Relaxed point defects in Pb2ZrTiO6 (P4mm)

Each is one defect in a periodic cell, named by the atoms that it adds and removes. Nearby atoms may have rearranged, and its site needn't be the most stable one. Unless it was free, the lattice is the bulk crystal's, which may come from another functional.

Pb in place of one O atom (O47Pb17Ti8Zr8, charge +2), loosely relaxed in r2SCAN:
80
Lattice="-11.2925 0 0 0 -11.2925 0 -5.6462 -5.6462 8.6511" pbc="T T T"
Pb -11.28 -2.829 0.08
Ti -8.307 -8.463 1.133
O -4.218 -9.889 1.174
O -7.027 -9.806 1.338
O -4.235 -7.113 1.316
O -7.08 -7.085 1.418
O -9.743 -9.848 1.482
O -9.821 -1.482 1.547
O -1.456 -9.834 1.581
O -9.801 -7.2 1.578
O -1.487 -7.137 1.581
O -9.814 -4.209 1.622
O -7.086 -4.186 1.581
O -4.138 -4.222 1.597
O -1.421 -4.221 1.591
O -1.41 -1.478 1.622
O -7.121 -1.431 1.566
Ti -2.972 -8.551 1.681
O -4.142 -1.464 1.659
Zr -5.631 -11.298 1.814
Zr -11.256 -11.266 1.89
Zr -11.227 -5.696 1.89
Zr -5.627 -5.653 1.874
Ti -8.457 -2.841 1.945
Ti -2.768 -2.829 1.978
O -3.374 -8.757 3.406
Pb -9.57 -8.681 3.689
O -8.468 -2.754 3.741
O -5.601 -11.144 3.823
O -2.786 -2.913 3.781
O -11.125 -11.332 3.879
O -11.328 -5.745 3.901
O -5.624 -5.696 3.861
Pb -12.344 -8.099 4.034
Pb -11.242 -14.079 4.306
Pb -8.375 -11.63 4.26
Pb -2.961 -11.217 4.252
Pb -5.648 -8.519 4.279
Pb -2.852 -5.417 4.28
Pb -5.578 -2.846 4.307
Pb -8.356 -5.567 4.385
O -7.07 -12.754 5.841
O -4.184 -12.757 5.772
O -12.705 -12.732 5.838
O -7.05 -4.174 5.839
O -4.16 -4.196 5.838
O -9.807 -12.772 5.91
O -4.144 -9.885 5.935
O -12.802 -9.783 5.873
O -4.228 -7.192 5.933
O -9.757 -7.148 5.892
O -12.71 -4.17 5.871
O -9.779 -4.21 5.91
O -9.672 -9.842 5.978
O -7.005 -9.764 6.041
O -7.14 -7.045 5.964
Ti -14.037 -14.051 6.097
Zr -11.252 -11.146 6.11
O -12.856 -7.036 6.218
Zr -11.245 -5.736 6.203
Ti -8.435 -14.138 6.265
Zr -5.632 -11.278 6.279
Zr -5.598 -5.686 6.255
Ti -14.167 -8.472 6.429
Ti -8.386 -8.477 6.465
O -14.144 -14.012 7.948
O -8.393 -14.113 8.039
O -11.357 -11.177 8.122
O -14.17 -8.538 8.2
O -8.489 -8.435 8.24
O -11.208 -5.811 8.184
O -5.623 -5.648 8.231
Pb -11.099 -14.057 8.333
O -5.616 -11.377 8.253
Pb -13.991 -11.104 8.543
Pb -14.071 -5.86 8.54
Pb -5.767 -14.122 8.619
Pb -8.426 -11.238 8.647
Pb -11.184 -8.486 8.617
Pb -8.443 -5.78 8.578

Pb in place of one O atom (O47Pb17Ti8Zr8, charge +4), loosely relaxed in r2SCAN:
80
Lattice="-11.2925 0 0 0 -11.2925 0 -5.6462 -5.6462 8.6511" pbc="T T T"
Pb -2.803 -5.575 0.005
Pb -0.05 -2.886 0.038
Pb -2.85 -0.071 0.04
Ti -8.389 -8.39 1.068
O -9.805 -9.811 1.398
O -7.172 -9.804 1.51
O -4.226 -9.802 1.538
O -9.811 -7.181 1.513
O -7.11 -7.097 1.492
O -4.191 -7.086 1.463
O -1.452 -7.125 1.533
O -9.808 -4.224 1.538
O -7.083 -4.191 1.458
O -4.187 -4.183 1.544
O -7.135 -1.444 1.538
O -1.461 -9.806 1.561
O -1.441 -4.195 1.628
O -9.815 -1.473 1.561
O -4.198 -1.446 1.625
O -1.456 -1.439 1.738
Zr -11.279 -11.295 1.819
Ti -2.874 -8.467 1.834
Ti -8.464 -2.882 1.83
Zr -5.684 -11.255 1.876
Zr -11.242 -5.696 1.876
Zr -5.652 -5.661 1.882
Ti -2.816 -2.821 1.991
Pb -9.275 -9.29 3.719
O -2.865 -8.403 3.658
O -8.415 -2.865 3.657
O -10.946 -10.939 3.813
O -2.9 -2.885 3.795
O -5.74 -11.293 3.879
O -11.308 -5.737 3.88
O -5.634 -5.601 3.868
Pb -8.254 -11.973 4.151
Pb -11.975 -8.263 4.161
Pb -2.907 -11.274 4.279
Pb -2.887 -5.53 4.284
Pb -11.269 -2.911 4.282
Pb -5.525 -2.914 4.274
Pb -5.602 -8.461 4.363
Pb -8.438 -5.602 4.366
O -12.704 -12.702 5.677
O -9.804 -12.79 5.833
O -4.154 -12.709 5.813
O -12.799 -9.811 5.827
O -7.102 -7.103 5.833
O -12.718 -4.16 5.8
O -7.097 -12.824 5.908
O -4.199 -9.84 5.854
O -7.071 -9.743 5.944
O -12.822 -7.093 5.911
O -4.229 -7.14 5.907
O -9.852 -4.186 5.855
O -7.143 -4.233 5.904
O -4.182 -4.175 5.88
Ti -14.052 -14.053 6.033
O -9.736 -7.064 5.979
Zr -11.205 -11.213 6.138
O -9.76 -9.742 6.066
Zr -5.693 -11.274 6.227
Zr -11.263 -5.698 6.228
Ti -8.476 -14.19 6.328
Ti -14.189 -8.48 6.326
Zr -5.649 -5.657 6.264
Ti -8.413 -8.422 6.499
O -14.011 -14.012 7.91
O -8.51 -14.149 8.1
O -11.325 -11.285 8.114
O -14.156 -8.51 8.099
O -5.676 -11.272 8.208
O -5.701 -5.671 8.245
O -11.307 -5.633 8.209
O -8.38 -8.379 8.264
Pb -11.082 -14.08 8.48
Pb -14.029 -11.093 8.47
Pb -5.81 -14.116 8.584
Pb -11.2 -8.479 8.648
Pb -14.082 -5.811 8.58

Pb in place of one O atom (O47Pb17Ti8Zr8, charge -2), loosely relaxed in r2SCAN:
80
Lattice="-11.2925 0 0 0 -11.2925 0 -5.6462 -5.6462 8.6511" pbc="T T T"
O -9.83 -9.934 1.111
O -7.074 -9.858 1.202
Ti -8.479 -8.557 1.311
O -9.901 -7.149 1.332
O -7.093 -7.104 1.367
O -4.232 -7.097 1.443
O -9.841 -4.232 1.449
O -4.248 -9.804 1.47
O -4.202 -4.214 1.518
O -9.853 -1.495 1.507
O -1.41 -9.755 1.615
O -1.506 -7.072 1.571
O -7.116 -4.223 1.553
O -1.437 -4.206 1.557
O -7.186 -1.42 1.65
O -4.203 -1.44 1.733
Zr -11.277 -11.274 1.832
Zr -5.659 -11.292 1.833
Zr -11.244 -5.684 1.837
O -1.429 -1.457 1.762
Ti -2.908 -8.485 1.87
Zr -5.676 -5.671 1.866
Ti -8.493 -2.916 1.893
Ti -2.82 -2.82 1.953
O -3.007 -8.471 3.634
O -8.601 -2.957 3.659
O -2.862 -2.945 3.745
O -11.158 -11.154 3.845
Pb -8.724 -8.743 3.847
O -5.777 -11.087 3.86
O -11.114 -5.696 3.869
O -5.643 -5.705 3.869
Pb -8.372 -11.651 3.996
Pb -11.667 -8.436 3.975
Pb -5.753 -8.453 4.217
Pb -2.837 -11.26 4.266
Pb -8.512 -5.789 4.283
Pb -2.859 -5.618 4.337
Pb -5.614 -2.875 4.315
Pb -11.227 -2.846 4.297
O -12.703 -12.736 5.722
O -4.172 -12.71 5.716
O -7.042 -12.806 5.81
O -12.801 -9.868 5.753
O -12.776 -4.235 5.843
O -4.225 -4.147 5.835
O -9.757 -12.632 5.853
O -12.638 -7.166 5.858
O -4.19 -9.826 5.961
O -6.908 -7.221 6.049
O -4.014 -6.975 6.019
O -7.108 -4.187 5.976
O -9.972 -3.999 6
Ti -14.077 -14.079 6.093
Zr -11.212 -11.198 6.136
Zr -5.681 -11.269 6.209
Zr -11.245 -5.688 6.229
Zr -5.659 -5.679 6.249
Ti -8.465 -14.127 6.269
Ti -14.122 -8.482 6.264
O -9.523 -6.76 6.28
O -7.13 -9.869 6.394
Ti -8.437 -8.495 6.492
O -9.987 -9.619 6.587
O -14.084 -13.924 7.867
O -8.438 -14.01 8.039
O -13.996 -8.491 8.032
O -11.471 -11.32 8.13
O -5.71 -11.436 8.189
O -11.324 -5.798 8.214
O -5.838 -5.767 8.225
O -8.394 -8.219 8.375
Pb -5.805 -14.069 8.522
Pb -11.217 -14.046 8.481
Pb -14.033 -11.287 8.479
Pb -11.189 -8.562 8.546
Pb -14.06 -5.889 8.512
Pb -8.487 -5.807 8.517
Pb -8.412 -11.279 8.624
Pb -5.767 -8.458 8.622

Pb in place of one O atom (O47Pb17Ti8Zr8, charge +3, atomic moments summing to 0.7 μB), loosely relaxed in r2SCAN:
80
Lattice="-11.2925 0 0 0 -11.2925 0 -5.6462 -5.6462 8.6511" pbc="T T T"
Pb -0.059 -2.855 0.013
Pb -2.825 -0.047 0.063
Ti -8.428 -8.366 1.072
O -9.788 -9.808 1.423
O -9.857 -7.145 1.375
O -9.828 -4.257 1.377
O -7.076 -4.197 1.382
O -7.166 -9.767 1.547
O -4.208 -9.82 1.544
O -7.141 -7.054 1.453
O -4.214 -7.099 1.51
O -1.449 -9.79 1.568
O -1.475 -7.101 1.564
O -4.196 -4.172 1.556
O -1.436 -4.164 1.649
O -9.85 -1.5 1.572
O -7.156 -1.451 1.587
O -4.219 -1.44 1.612
O -1.481 -1.402 1.727
Zr -11.264 -11.278 1.85
Ti -8.496 -2.95 1.776
Zr -5.689 -11.242 1.873
Ti -2.874 -8.469 1.877
Zr -11.259 -5.678 1.856
Zr -5.652 -5.651 1.875
Ti -2.82 -2.801 1.987
O -8.545 -3.132 3.569
O -2.853 -8.439 3.689
O -11.024 -10.954 3.838
Pb -9.003 -9.391 3.751
O -2.926 -2.848 3.792
O -5.719 -11.251 3.884
O -11.201 -5.673 3.867
O -5.666 -5.572 3.86
Pb -8.174 -12.13 4.04
Pb -11.857 -8.328 4.144
Pb -2.898 -11.268 4.291
Pb -8.477 -5.628 4.339
Pb -2.882 -5.572 4.304
Pb -11.232 -2.941 4.271
Pb -5.504 -2.936 4.286
Pb -5.577 -8.451 4.375
O -12.702 -12.706 5.713
O -9.784 -12.785 5.835
O -4.155 -12.693 5.836
O -12.792 -9.816 5.849
O -12.746 -4.174 5.775
O -4.211 -9.81 5.886
O -7.104 -9.735 5.932
O -12.796 -7.084 5.874
O -7.076 -7.114 5.881
O -4.199 -7.096 5.878
O -9.884 -4.153 5.921
O -7.167 -4.235 5.933
O -4.199 -4.161 5.861
Ti -14.045 -14.042 6.029
O -7.069 -12.854 5.982
Zr -11.169 -11.222 6.108
O -9.787 -9.689 6.085
O -9.72 -7.005 6.092
Zr -5.724 -11.267 6.212
Zr -11.274 -5.68 6.249
Ti -14.158 -8.465 6.304
Zr -5.667 -5.642 6.269
Ti -8.482 -14.18 6.375
Ti -8.427 -8.394 6.529
O -14.013 -14.068 7.904
O -8.513 -14.122 8.146
O -11.306 -11.324 8.102
O -14.132 -8.453 8.076
O -5.785 -11.273 8.19
O -5.696 -5.666 8.248
O -11.388 -5.623 8.231
O -8.374 -8.395 8.299
Pb -13.987 -11.119 8.392
Pb -11.101 -14.048 8.499
Pb -5.83 -14.08 8.567
Pb -8.44 -11.223 8.647
Pb -11.198 -8.463 8.634
Pb -14.079 -5.814 8.588

Pb in place of one O atom (O47Pb17Ti8Zr8, charge -1, atomic moments summing to 0.6 μB), loosely relaxed in r2SCAN:
80
Lattice="-11.2925 0 0 0 -11.2925 0 -5.6462 -5.6462 8.6511" pbc="T T T"
O -9.834 -9.924 1.14
O -7.08 -9.859 1.186
Ti -8.486 -8.579 1.226
O -9.908 -7.155 1.32
O -7.106 -7.114 1.398
O -4.248 -9.797 1.489
O -4.228 -7.097 1.452
O -9.838 -4.232 1.472
O -4.205 -4.216 1.515
O -9.853 -1.495 1.527
O -1.408 -9.751 1.629
O -1.5 -7.081 1.574
O -7.112 -4.215 1.551
O -1.441 -4.208 1.571
O -7.193 -1.418 1.653
O -4.212 -1.446 1.721
Zr -11.283 -11.281 1.843
Zr -5.663 -11.291 1.831
Zr -11.239 -5.692 1.84
O -1.441 -1.454 1.785
Ti -2.897 -8.485 1.862
Zr -5.685 -5.68 1.878
Ti -8.492 -2.916 1.912
Ti -2.828 -2.828 1.955
O -2.975 -8.451 3.644
O -8.58 -2.957 3.68
O -11.105 -11.096 3.849
Pb -8.653 -8.694 3.807
O -2.888 -2.95 3.752
O -5.783 -11.092 3.858
O -11.123 -5.714 3.877
O -5.606 -5.684 3.874
Pb -8.36 -11.644 4.014
Pb -11.67 -8.435 4.009
Pb -2.846 -11.298 4.25
Pb -5.573 -8.48 4.28
Pb -8.545 -5.716 4.325
Pb -2.878 -5.591 4.315
Pb -11.232 -2.864 4.293
Pb -5.61 -2.884 4.309
O -12.704 -12.735 5.681
O -4.167 -12.698 5.716
O -12.824 -9.879 5.748
O -7.042 -12.818 5.829
O -12.774 -4.225 5.841
O -9.766 -12.649 5.864
O -4.229 -9.794 5.91
O -12.65 -7.175 5.852
O -4.228 -4.149 5.859
O -6.928 -7.224 5.992
O -4.051 -7.012 5.964
O -7.131 -4.212 5.968
O -9.968 -4.018 5.982
Ti -14.078 -14.076 6.077
Zr -11.215 -11.206 6.13
Zr -5.694 -11.278 6.22
Zr -11.259 -5.687 6.24
Ti -8.473 -14.125 6.276
Ti -14.111 -8.484 6.26
O -9.536 -6.757 6.291
Zr -5.669 -5.68 6.251
O -7.135 -9.872 6.392
O -9.986 -9.607 6.477
Ti -8.434 -8.487 6.49
O -14.068 -13.889 7.856
O -14.013 -8.489 8.028
O -8.448 -14.026 8.051
O -11.461 -11.316 8.127
O -5.71 -11.425 8.196
O -11.344 -5.806 8.22
O -5.833 -5.784 8.229
O -8.396 -8.236 8.373
Pb -5.825 -14.054 8.519
Pb -11.197 -14.033 8.484
Pb -14.031 -11.276 8.492
Pb -14.063 -5.922 8.517
Pb -8.493 -5.814 8.531
Pb -8.421 -11.264 8.631
Pb -11.189 -8.57 8.555
Pb -5.763 -8.47 8.636

Pb in place of one Zr atom (O48Pb17Ti8Zr7, charge -2), loosely relaxed in r2SCAN:
80
Lattice="-11.2925 0 0 0 -11.2925 0 -5.6462 -5.6462 8.6511" pbc="T T T"
O -9.697 -1.584 1.211
O -1.568 -1.576 1.255
O -1.556 -9.752 1.423
O -9.724 -9.697 1.395
O -7.059 -7.11 1.448
O -7.066 -9.826 1.496
O -4.168 -7.103 1.533
O -9.863 -4.195 1.501
O -1.468 -4.225 1.514
O -7.074 -1.444 1.518
O -4.226 -9.787 1.556
O -1.483 -7.079 1.587
O -9.745 -7.023 1.593
O -7.106 -4.222 1.553
O -4.194 -4.188 1.586
O -4.21 -1.481 1.564
Ti -8.457 -2.824 1.849
Zr -5.603 -11.313 1.86
Ti -8.429 -8.443 1.917
Zr -11.274 -5.687 1.856
Zr -5.62 -5.667 1.862
Ti -2.813 -2.821 1.908
Ti -2.82 -8.466 1.972
Pb -11.226 -11.382 2.065
O -8.587 -2.704 3.633
O -8.387 -8.442 3.7
O -2.709 -2.701 3.685
O -2.762 -8.513 3.757
O -5.69 -5.697 3.843
O -5.757 -11.257 3.856
O -11.304 -5.511 3.854
O -11.659 -11.045 4.244
Pb -11.231 -2.981 4.233
Pb -14.012 -11.337 4.316
Pb -8.362 -11.34 4.261
Pb -11.412 -8.636 4.33
Pb -5.663 -8.526 4.311
Pb -8.474 -5.769 4.26
Pb -14.069 -5.68 4.316
Pb -5.626 -2.819 4.264
O -7.109 -4.154 5.708
O -4.169 -4.199 5.742
O -4.264 -12.809 5.843
O -7.136 -12.72 5.777
O -7.108 -9.858 5.839
O -9.84 -9.835 5.833
O -9.848 -4.181 5.805
O -12.715 -4.149 5.826
O -9.852 -12.756 5.855
O -4.204 -9.84 5.909
O -9.83 -7.088 5.855
O -7.126 -7.113 5.865
O -4.201 -7.107 5.872
O -12.798 -7.027 5.882
O -12.85 -12.666 6.011
O -12.712 -9.711 6.062
Zr -5.649 -5.651 6.084
Ti -14.101 -14.111 6.232
Ti -8.473 -14.121 6.179
Zr -5.628 -11.32 6.226
Ti -8.503 -8.513 6.232
Zr -11.276 -5.668 6.216
Zr -11.262 -11.337 6.253
Ti -14.114 -8.479 6.318
O -8.464 -14.123 7.931
O -14.128 -14.138 7.98
O -8.587 -8.594 7.98
O -5.8 -5.413 8.025
O -14.079 -8.54 8.062
O -5.708 -11.291 8.193
O -11.308 -5.572 8.184
O -11.286 -11.172 8.258
Pb -14.085 -16.904 8.626
Pb -5.634 -14.29 8.606
Pb -11.248 -14.18 8.635
Pb -14.058 -11.297 8.619
Pb -8.408 -11.301 8.637
Pb -11.246 -8.547 8.608
Pb -5.621 -8.494 8.604
Pb -8.293 -5.609 8.583

Pb in place of one Zr atom (O48Pb17Ti8Zr7, charge -1, atomic moments summing to 0.9 μB), loosely relaxed in r2SCAN:
80
Lattice="-11.2925 0 0 0 -11.2925 0 -5.6462 -5.6462 8.6511" pbc="T T T"
O -9.755 -1.525 1.306
O -1.523 -1.522 1.311
O -1.526 -9.783 1.432
O -9.775 -9.74 1.442
O -7.081 -9.828 1.499
O -4.219 -9.795 1.546
O -7.07 -7.11 1.459
O -4.171 -7.099 1.529
O -9.857 -4.182 1.501
O -7.111 -4.212 1.544
O -1.462 -4.206 1.511
O -7.086 -1.45 1.518
O -4.197 -1.465 1.547
O -1.47 -7.085 1.561
O -9.768 -7.044 1.567
O -4.192 -4.179 1.591
Zr -5.618 -11.306 1.871
Ti -8.435 -8.451 1.915
Ti -2.817 -8.463 1.948
Zr -11.278 -5.676 1.867
Zr -5.628 -5.662 1.871
Ti -8.454 -2.823 1.871
Ti -2.807 -2.814 1.913
Pb -11.258 -11.344 1.976
O -8.558 -2.73 3.641
O -2.77 -8.479 3.721
O -8.393 -8.434 3.688
O -2.726 -2.7 3.68
O -5.744 -11.269 3.861
O -5.695 -5.707 3.853
O -11.311 -5.536 3.859
O -11.554 -11.138 4.102
Pb -14.023 -11.347 4.311
Pb -8.383 -11.332 4.288
Pb -11.37 -8.608 4.317
Pb -5.667 -8.52 4.311
Pb -14.074 -5.696 4.308
Pb -8.474 -5.748 4.275
Pb -11.235 -2.965 4.263
Pb -5.627 -2.814 4.283
O -7.099 -4.159 5.749
O -4.252 -12.802 5.841
O -7.14 -12.719 5.805
O -9.84 -9.841 5.83
O -7.108 -9.846 5.847
O -9.844 -7.108 5.848
O -12.718 -4.154 5.837
O -9.838 -4.191 5.814
O -4.17 -4.2 5.752
O -9.858 -12.765 5.86
O -4.195 -9.845 5.891
O -12.785 -7.052 5.866
O -7.134 -7.103 5.875
O -4.197 -7.113 5.864
O -12.839 -12.674 5.983
O -12.719 -9.762 5.964
Zr -5.643 -5.651 6.123
Ti -14.107 -14.121 6.238
Ti -8.471 -14.124 6.199
Zr -11.27 -11.33 6.247
Zr -5.628 -11.31 6.218
Ti -8.5 -8.503 6.244
Zr -11.28 -5.666 6.214
Ti -14.118 -8.485 6.285
O -14.16 -14.153 7.991
O -8.471 -14.138 7.955
O -8.577 -8.558 7.997
O -14.109 -8.51 8.036
O -5.727 -5.458 8.078
O -5.677 -11.273 8.193
O -11.26 -11.197 8.237
O -11.305 -5.593 8.186
Pb -14.092 -16.91 8.617
Pb -11.245 -14.173 8.628
Pb -5.626 -14.247 8.593
Pb -14.082 -11.298 8.627
Pb -8.423 -11.291 8.642
Pb -11.236 -8.52 8.624
Pb -5.611 -8.498 8.596
Pb -8.357 -5.611 8.584

Pb in place of one Ti atom (O48Pb17Ti7Zr8, charge -2), loosely relaxed in r2SCAN:
80
Lattice="-11.2925 0 0 0 -11.2925 0 -5.6462 -5.6462 8.6511" pbc="T T T"
O -9.966 -10.009 1.245
O -6.991 -9.982 1.158
O -6.985 -7.084 1.357
O -1.494 -4.197 1.36
O -4.171 -7.064 1.51
O -1.492 -7.057 1.492
O -9.922 -7.001 1.472
O -9.834 -1.467 1.507
O -1.48 -1.516 1.475
O -7.145 -1.448 1.527
O -1.439 -9.793 1.615
O -4.264 -9.741 1.639
O -7.133 -4.219 1.602
O -4.18 -4.21 1.569
O -9.895 -4.143 1.553
O -4.213 -1.533 1.731
Zr -11.348 -11.339 1.825
Zr -5.617 -11.324 1.837
Zr -11.326 -5.617 1.847
Ti -2.789 -8.491 1.885
Zr -5.661 -5.642 1.887
Ti -8.457 -2.86 1.862
Ti -2.808 -2.859 1.911
Pb -8.476 -8.624 2.295
O -2.763 -8.4 3.676
O -2.646 -2.942 3.692
O -8.468 -2.71 3.66
O -11.279 -11.307 3.84
O -5.863 -11.126 3.836
O -5.799 -5.748 3.896
O -11.512 -5.547 3.853
Pb -8.51 -11.625 4.131
Pb -5.432 -8.522 4.124
Pb -14.064 -11.304 4.27
Pb -11.435 -8.465 4.27
Pb -14.04 -5.617 4.259
Pb -11.322 -2.873 4.297
Pb -5.697 -2.839 4.266
O -7.771 -8.094 4.446
Pb -8.387 -5.764 4.357
O -4.24 -12.757 5.624
O -10.019 -7.176 5.712
O -9.849 -12.786 5.828
O -12.782 -12.667 5.813
O -7.173 -12.659 5.817
O -9.741 -9.86 5.78
O -4.084 -9.925 5.777
O -12.674 -9.76 5.809
O -4.188 -4.198 5.786
O -7.01 -4.028 5.837
O -4.34 -7.23 5.907
O -12.87 -7.044 5.865
O -9.805 -4.222 5.912
O -12.731 -4.147 5.926
Ti -14.15 -14.085 6.129
Zr -11.233 -11.264 6.167
Zr -5.675 -11.263 6.172
Ti -8.416 -8.495 6.166
Zr -11.286 -5.675 6.208
Zr -5.649 -5.655 6.218
Ti -8.467 -14.142 6.285
O -6.93 -9.666 6.316
Ti -14.141 -8.485 6.269
O -7.452 -6.638 6.35
O -14.316 -13.93 7.859
O -8.481 -14.065 8.036
O -14.189 -8.51 8.018
O -5.522 -11.336 8.138
O -11.183 -11.2 8.137
O -8.743 -8.283 8.051
O -11.098 -5.853 8.161
O -5.682 -5.678 8.172
Pb -8.428 -5.897 8.41
Pb -11.104 -8.489 8.539
Pb -16.835 -14.132 8.605
Pb -11.264 -14.12 8.627
Pb -14.146 -11.48 8.599
Pb -8.505 -11.362 8.591
Pb -5.607 -8.529 8.552
Pb -14.151 -5.701 8.602

Pb in place of one Ti atom (O48Pb17Ti7Zr8, charge -1, atomic moments summing to 0.9 μB), loosely relaxed in r2SCAN:
80
Lattice="-11.2925 0 0 0 -11.2925 0 -5.6462 -5.6462 8.6511" pbc="T T T"
O -7.011 -9.958 1.234
O -9.942 -9.959 1.34
O -6.995 -7.077 1.364
O -1.486 -4.194 1.395
O -1.48 -1.507 1.447
O -4.165 -7.064 1.504
O -1.478 -7.073 1.499
O -9.885 -7.002 1.508
O -9.889 -4.138 1.547
O -9.834 -1.454 1.481
O -7.134 -1.444 1.51
O -1.443 -9.805 1.605
O -4.257 -9.748 1.62
O -7.126 -4.209 1.588
O -4.183 -4.197 1.574
O -4.186 -1.515 1.668
Zr -11.359 -11.345 1.848
Zr -5.593 -11.336 1.849
Ti -2.797 -8.498 1.908
Zr -11.329 -5.618 1.862
Zr -5.645 -5.632 1.897
Ti -2.804 -2.861 1.928
Ti -8.457 -2.846 1.873
Pb -8.453 -8.567 2.167
O -2.777 -8.411 3.691
O -2.665 -2.903 3.697
O -8.476 -2.693 3.662
O -11.291 -11.348 3.842
O -5.794 -11.161 3.844
O -5.782 -5.741 3.893
O -11.476 -5.568 3.856
Pb -8.512 -11.593 4.17
Pb -5.513 -8.555 4.208
O -7.978 -8.139 4.233
Pb -14.083 -11.312 4.281
Pb -11.438 -8.448 4.286
Pb -8.408 -5.739 4.338
Pb -14.043 -5.628 4.272
Pb -11.321 -2.865 4.3
Pb -5.678 -2.842 4.275
O -4.239 -12.763 5.684
O -9.843 -12.776 5.833
O -12.79 -12.676 5.845
O -7.171 -12.654 5.828
O -9.753 -9.872 5.78
O -4.077 -9.929 5.805
O -12.668 -9.764 5.812
O -9.997 -7.161 5.751
O -4.186 -4.198 5.785
O -7.015 -4.04 5.844
O -4.306 -7.205 5.916
O -12.844 -7.056 5.856
O -12.736 -4.152 5.922
O -9.81 -4.211 5.909
O -6.913 -9.632 6.14
Ti -14.143 -14.099 6.176
Zr -11.25 -11.279 6.175
Zr -5.666 -11.271 6.183
Ti -8.459 -8.506 6.163
O -7.375 -6.753 6.223
Zr -11.29 -5.655 6.216
Zr -5.642 -5.652 6.209
Ti -8.467 -14.142 6.277
Ti -14.137 -8.485 6.261
O -14.29 -13.971 7.909
O -8.476 -14.073 8.031
O -14.164 -8.508 8.016
O -8.714 -8.339 7.997
O -11.202 -11.193 8.148
O -5.554 -11.297 8.156
O -11.139 -5.793 8.178
O -5.695 -5.607 8.181
Pb -8.411 -5.929 8.386
Pb -16.898 -14.157 8.606
Pb -11.218 -14.133 8.615
Pb -14.144 -11.438 8.59
Pb -8.504 -11.366 8.605
Pb -11.161 -8.508 8.572
Pb -5.59 -8.54 8.556
Pb -14.131 -5.718 8.602
